Relaxed crystal structures

HfRu5Cu2 (I4/mmm), relaxed in r2SCAN:
{"group": "I4/mmm", "cell": {"a": 5.444, "c": 7.568}, "sites": [["Hf", "2a", 0, 0, 0], ["Ru", "2b", 0, 0, 0.5], ["Ru", "8f", 0.25, 0.25, 0.25], ["Cu", "4c", 0, 0.5, 0]]}

HfRu5Cu2 (P-6m2), relaxed in r2SCAN:
{"group": "P-6m2", "cell": {"a": 5.466, "c": 8.666}, "sites": [["Cu", "1a", 0, 0, 0], ["Cu", "3j", 0.518, 0.482, 0], ["Hf", "2h", "1/3", "2/3", 0.2354], ["Ru", "6n", 0.8342, 0.1658, 0.2563], ["Ru", "1b", 0, 0, 0.5], ["Ru", "3k", 0.4995, 0.5005, 0.5]]}

HfRu5Cu2 (Pma2), relaxed in r2SCAN:
{"group": "Pma2", "cell": {"a": 4.358, "b": 4.636, "c": 11.116}, "sites": [["Hf", "2c", 0.25, 0.2308, 0], ["Ru", "2c", 0.25, 0.6854, 0.1501], ["Ru", "2c", 0.25, 0.1651, 0.2725], ["Ru", "2c", 0.25, 0.6636, 0.3882], ["Ru", "2c", 0.25, 0.1659, 0.5083], ["Cu", "2c", 0.25, 0.6659, 0.6279], ["Cu", "2c", 0.25, 0.1785, 0.7377], ["Ru", "2c", 0.25, 0.7106, 0.8644]]}

HfRu5Cu2 (Pma2), relaxed in r2SCAN:
{"group": "Pma2", "cell": {"a": 4.315, "b": 4.644, "c": 55.62}, "sites": [["Ru", "2c", 0.25, 0.7261, 0], ["Hf", "2c", 0.25, 0.2445, 0.0265], ["Ru", "2c", 0.25, 0.7491, 0.0574], ["Hf", "2c", 0.25, 0.25, 0.0858], ["Ru", "2c", 0.25, 0.7501, 0.1158], ["Hf", "2c", 0.25, 0.25, 0.145], ["Ru", "2c", 0.25, 0.7501, 0.1745], ["Hf", "2c", 0.25, 0.2497, 0.2042], ["Ru", "2c", 0.25, 0.7477, 0.2332], ["Hf", "2c", 0.25, 0.2374, 0.2634], ["Ru", "2c", 0.25, 0.6904, 0.2922], ["Ru", "2c", 0.25, 0.1644, 0.3171], ["Ru", "2c", 0.25, 0.6657, 0.3405], ["Ru", "2c", 0.25, 0.1677, 0.3649], ["Ru", "2c", 0.25, 0.6673, 0.3895], ["Ru", "2c", 0.25, 0.1662, 0.4137], ["Ru", "2c", 0.25, 0.6672, 0.4378], ["Ru", "2c", 0.25, 0.1671, 0.4622], ["Ru", "2c", 0.25, 0.6667, 0.4865], ["Ru", "2c", 0.25, 0.1669, 0.5107], ["Ru", "2c", 0.25, 0.6671, 0.5351], ["Ru", "2c", 0.25, 0.1671, 0.5594], ["Ru", "2c", 0.25, 0.6667, 0.5836], ["Ru", "2c", 0.25, 0.1665, 0.6079], ["Ru", "2c", 0.25, 0.6669, 0.6321], ["Ru", "2c", 0.25, 0.1672, 0.6564], ["Ru", "2c", 0.25, 0.6673, 0.6809], ["Ru", "2c", 0.25, 0.1671, 0.705], ["Ru", "2c", 0.25, 0.6638, 0.729], ["Ru", "2c", 0.25, 0.1646, 0.753], ["Cu", "2c", 0.25, 0.6592, 0.7766], ["Cu", "2c", 0.25, 0.1579, 0.799], ["Cu", "2c", 0.25, 0.6551, 0.8207], ["Cu", "2c", 0.25, 0.1543, 0.8428], ["Cu", "2c", 0.25, 0.6547, 0.8645], ["Cu", "2c", 0.25, 0.1555, 0.8866], ["Cu", "2c", 0.25, 0.6566, 0.9085], ["Cu", "2c", 0.25, 0.16, 0.9303], ["Cu", "2c", 0.25, 0.6677, 0.9527], ["Cu", "2c", 0.25, 0.1824, 0.9739]]}

HfRu5Cu2 (P3), relaxed in r2SCAN:
{"group": "P3", "cell": {"a": 4.623, "c": 60.777}, "sites": [["Ru", "3d", 0.3338, 0, 0], ["Ru", "1a", 0, 0, 0.0343], ["Ru", "1b", "1/3", "2/3", 0.0343], ["Ru", "1c", "2/3", "1/3", 0.0344], ["Ru", "3d", 0.3333, 0, 0.0696], ["Ru", "1a", 0, 0, 0.1053], ["Ru", "1b", "1/3", "2/3", 0.1052], ["Ru", "1c", "2/3", "1/3", 0.1053], ["Ru", "3d", 0.3334, 0.0001, 0.1405], ["Ru", "1a", 0, 0, 0.1758], ["Ru", "1b", "1/3", "2/3", 0.1758], ["Ru", "1c", "2/3", "1/3", 0.1758], ["Ru", "3d", 0.3333, -0.0001, 0.2111], ["Ru", "1a", 0, 0, 0.2464], ["Ru", "1b", "1/3", "2/3", 0.2466], ["Ru", "1c", "2/3", "1/3", 0.2464], ["Ru", "3d", 0.3334, 0.0002, 0.2818], ["Ru", "1a", 0, 0, 0.317], ["Ru", "1b", "1/3", "2/3", 0.3174], ["Ru", "1c", "2/3", "1/3", 0.3168], ["Ru", "3d", 0.3333, 0.0002, 0.3525], ["Ru", "1a", 0, 0, 0.3878], ["Ru", "1b", "1/3", "2/3", 0.388], ["Ru", "1c", "2/3", "1/3", 0.3876], ["Ru", "3d", 0.3292, -0.0068, 0.4229], ["Ru", "1c", "2/3", "1/3", 0.4559], ["Ru", "1a", 0, 0, 0.4587], ["Hf", "1b", "1/3", "2/3", 0.4741], ["Ru", "1c", "2/3", "1/3", 0.496], ["Hf", "1a", 0, 0, 0.5077], ["Ru", "1b", "1/3", "2/3", 0.5241], ["Hf", "1c", "2/3", "1/3", 0.5392], ["Ru", "1a", 0, 0, 0.5545], ["Hf", "1b", "1/3", "2/3", 0.5693], ["Ru", "1c", "2/3", "1/3", 0.5848], ["Hf", "1a", 0, 0, 0.5997], ["Ru", "1b", "1/3", "2/3", 0.615], ["Hf", "1c", "2/3", "1/3", 0.6302], ["Ru", "1a", 0, 0, 0.6453], ["Hf", "1b", "1/3", "2/3", 0.6606], ["Ru", "1c", "2/3", "1/3", 0.6757], ["Hf", "1a", 0, 0, 0.6908], ["Ru", "1b", "1/3", "2/3", 0.7065], ["Hf", "1c", "2/3", "1/3", 0.7214], ["Ru", "1a", 0, 0, 0.7348], ["Hf", "1b", "1/3", "2/3", 0.7543], ["Cu", "1c", "2/3", "1/3", 0.7666], ["Cu", "1a", 0, 0, 0.7742], ["Cu", "3d", 0.3657, -0.0016, 0.8014], ["Cu", "3d", 0.6737, -0.0019, 0.8342], ["Cu", "1a", 0, 0, 0.8671], ["Cu", "1b", "1/3", "2/3", 0.8667], ["Cu", "1c", "2/3", "1/3", 0.8664], ["Cu", "3d", 0.3351, 0.0007, 0.8993], ["Cu", "3d", 0.6673, -0.0008, 0.9319], ["Cu", "1a", 0, 0, 0.9647], ["Cu", "1b", "1/3", "2/3", 0.9646], ["Cu", "1c", "2/3", "1/3", 0.9645]]}

HfRu5Cu2 (P1), relaxed in r2SCAN:
{"group": "P1", "cell": {"a": 4.349, "b": 4.665, "c": 54.762, "alpha": 90.4, "beta": 90.01, "gamma": 89.97}, "sites": [["Ru", "1a", 0.25, 0.745, 0], ["Ru", "1a", 0.6735, 0.2463, 0], ["Hf", "1a", 0.2005, 0.2474, 0.0269], ["Hf", "1a", 0.7228, 0.7479, 0.0269], ["Ru", "1a", 0.214, 0.7502, 0.0581], ["Ru", "1a", 0.7094, 0.2502, 0.0581], ["Hf", "1a", 0.2111, 0.2522, 0.0868], ["Hf", "1a", 0.7124, 0.7521, 0.0868], ["Ru", "1a", 0.212, 0.7545, 0.1172], ["Ru", "1a", 0.7117, 0.2544, 0.1172], ["Hf", "1a", 0.2118, 0.2568, 0.1467], ["Hf", "1a", 0.7118, 0.7568, 0.1467], ["Ru", "1a", 0.2118, 0.7592, 0.1765], ["Ru", "1a", 0.7119, 0.259, 0.1765], ["Hf", "1a", 0.2119, 0.2614, 0.2066], ["Hf", "1a", 0.7119, 0.762, 0.2066], ["Ru", "1a", 0.212, 0.7619, 0.2359], ["Ru", "1a", 0.7119, 0.2665, 0.2359], ["Hf", "1a", 0.212, 0.2536, 0.2664], ["Hf", "1a", 0.7119, 0.78, 0.2664], ["Ru", "1a", 0.2119, 0.7087, 0.2955], ["Ru", "1a", 0.7121, 0.33, 0.2955], ["Ru", "1a", 0.2121, 0.185, 0.3206], ["Ru", "1a", 0.712, 0.8576, 0.3206], ["Ru", "1a", 0.2121, 0.6888, 0.3443], ["Ru", "1a", 0.7121, 0.3577, 0.3443], ["Ru", "1a", 0.2121, 0.1924, 0.369], ["Ru", "1a", 0.7121, 0.8581, 0.369], ["Ru", "1a", 0.2121, 0.6943, 0.3939], ["Ru", "1a", 0.7121, 0.3602, 0.3939], ["Ru", "1a", 0.2122, 0.1951, 0.4184], ["Ru", "1a", 0.7121, 0.8634, 0.4184], ["Ru", "1a", 0.2122, 0.698, 0.4428], ["Ru", "1a", 0.7122, 0.3644, 0.4428], ["Ru", "1a", 0.2122, 0.1999, 0.4675], ["Ru", "1a", 0.7122, 0.8665, 0.4675], ["Ru", "1a", 0.2123, 0.7016, 0.4921], ["Ru", "1a", 0.7122, 0.3688, 0.4921], ["Ru", "1a", 0.2123, 0.2037, 0.5166], ["Ru", "1a", 0.7123, 0.8707, 0.5166], ["Ru", "1a", 0.2123, 0.706, 0.5412], ["Ru", "1a", 0.7123, 0.3723, 0.5412], ["Ru", "1a", 0.2123, 0.2079, 0.5658], ["Ru", "1a", 0.7124, 0.8746, 0.5658], ["Ru", "1a", 0.2125, 0.7094, 0.5903], ["Ru", "1a", 0.7123, 0.3768, 0.5903], ["Ru", "1a", 0.2125, 0.2115, 0.6149], ["Ru", "1a", 0.7123, 0.8787, 0.6149], ["Ru", "1a", 0.2124, 0.7138, 0.6394], ["Ru", "1a", 0.7125, 0.3806, 0.6394], ["Ru", "1a", 0.2122, 0.216, 0.664], ["Ru", "1a", 0.7128, 0.8821, 0.664], ["Ru", "1a", 0.2126, 0.7182, 0.6888], ["Ru", "1a", 0.7124, 0.3841, 0.6887], ["Ru", "1a", 0.2135, 0.2198, 0.7132], ["Ru", "1a", 0.7116, 0.8863, 0.7132], ["Ru", "1a", 0.2135, 0.7192, 0.7375], ["Ru", "1a", 0.7118, 0.3912, 0.7373], ["Ru", "1a", 0.2054, 0.2217, 0.7618], ["Ru", "1a", 0.7192, 0.8926, 0.7616], ["Cu", "1a", 0.2436, 0.732, 0.7858], ["Cu", "1a", 0.6857, 0.3911, 0.7847], ["Cu", "1a", 0.792, 0.8517, 0.8083], ["Cu", "1a", 0.1212, 0.2872, 0.8091], ["Cu", "1a", 0.3345, 0.8813, 0.8308], ["Cu", "1a", 0.5885, 0.3927, 0.8295], ["Cu", "1a", 0.8592, 1.0079, 0.8511], ["Cu", "1a", 0.0599, 0.5038, 0.851], ["Cu", "1a", 0.3698, 0.1359, 0.8709], ["Cu", "1a", 0.5518, 0.6344, 0.8708], ["Cu", "1a", 0.8718, 0.2662, 0.8915], ["Cu", "1a", 0.0497, 0.7654, 0.8912], ["Cu", "1a", 0.3708, 0.3973, 0.9115], ["Cu", "1a", 0.5511, 0.8967, 0.9114], ["Cu", "1a", 0.8613, 0.5274, 0.9317], ["Cu", "1a", 0.061, 0.0265, 0.9315], ["Cu", "1a", 0.337, 0.6489, 0.9523], ["Cu", "1a", 0.5857, 0.1486, 0.9523], ["Cu", "1a", 0.8022, 0.7305, 0.9734], ["Cu", "1a", 0.1201, 0.2287, 0.9733]]}

HfRu5Cu2 (P3), no spin, relaxed in r2SCAN:
{"group": "P3", "cell": {"a": 4.618, "c": 24.57}, "sites": [["Ru", "3d", 0.3302, -0.0003, 0], ["Ru", "1a", 0, 0, 0.0849], ["Ru", "1b", "1/3", "2/3", 0.0854], ["Ru", "1c", "2/3", "1/3", 0.0841], ["Ru", "3d", 0.3339, 0.0005, 0.1724], ["Ru", "1a", 0, 0, 0.2607], ["Ru", "1b", "1/3", "2/3", 0.2609], ["Ru", "1c", "2/3", "1/3", 0.26], ["Ru", "3d", 0.3286, -0.0074, 0.347], ["Ru", "1c", "2/3", "1/3", 0.4287], ["Ru", "1a", 0, 0, 0.4359], ["Hf", "1b", "1/3", "2/3", 0.4742], ["Ru", "1c", "2/3", "1/3", 0.5277], ["Hf", "1a", 0, 0, 0.5572], ["Ru", "1b", "1/3", "2/3", 0.5986], ["Hf", "1c", "2/3", "1/3", 0.6349], ["Ru", "1a", 0, 0, 0.6695], ["Hf", "1b", "1/3", "2/3", 0.7154], ["Cu", "1c", "2/3", "1/3", 0.7446], ["Cu", "1a", 0, 0, 0.768], ["Cu", "3d", 0.392, -0.001, 0.8307], ["Cu", "1a", 0, 0, 0.9081], ["Cu", "1b", "1/3", "2/3", 0.9136], ["Cu", "1c", "2/3", "1/3", 0.9142]]}

HfRu5Cu2 (Pbcm), relaxed in r2SCAN:
{"group": "Pbcm", "cell": {"a": 44.5, "b": 4.644, "c": 4.325}, "sites": [["Hf", "4d", 0.1614, 0.0053, 0.25], ["Hf", "4d", 0.2355, 0.9896, 0.25], ["Ru", "4d", 0.1278, 0.5263, 0.25], ["Ru", "4d", 0.1994, 0.4987, 0.25], ["Ru", "4d", 0.2724, 0.4416, 0.25], ["Ru", "4d", 0.3035, 0.9157, 0.25], ["Ru", "4d", 0.3328, 0.4159, 0.25], ["Ru", "4d", 0.3632, 0.9179, 0.25], ["Ru", "4d", 0.3939, 0.4176, 0.25], ["Ru", "4d", 0.4243, 0.9167, 0.25], ["Ru", "4d", 0.4543, 0.417, 0.25], ["Ru", "4d", 0.4847, 0.9175, 0.25], ["Cu", "4d", 0.0137, 0.5924, 0.25], ["Cu", "4d", 0.0411, 0.0901, 0.25], ["Cu", "4d", 0.0689, 0.5823, 0.25], ["Cu", "4d", 0.0955, 0.0677, 0.25]]}
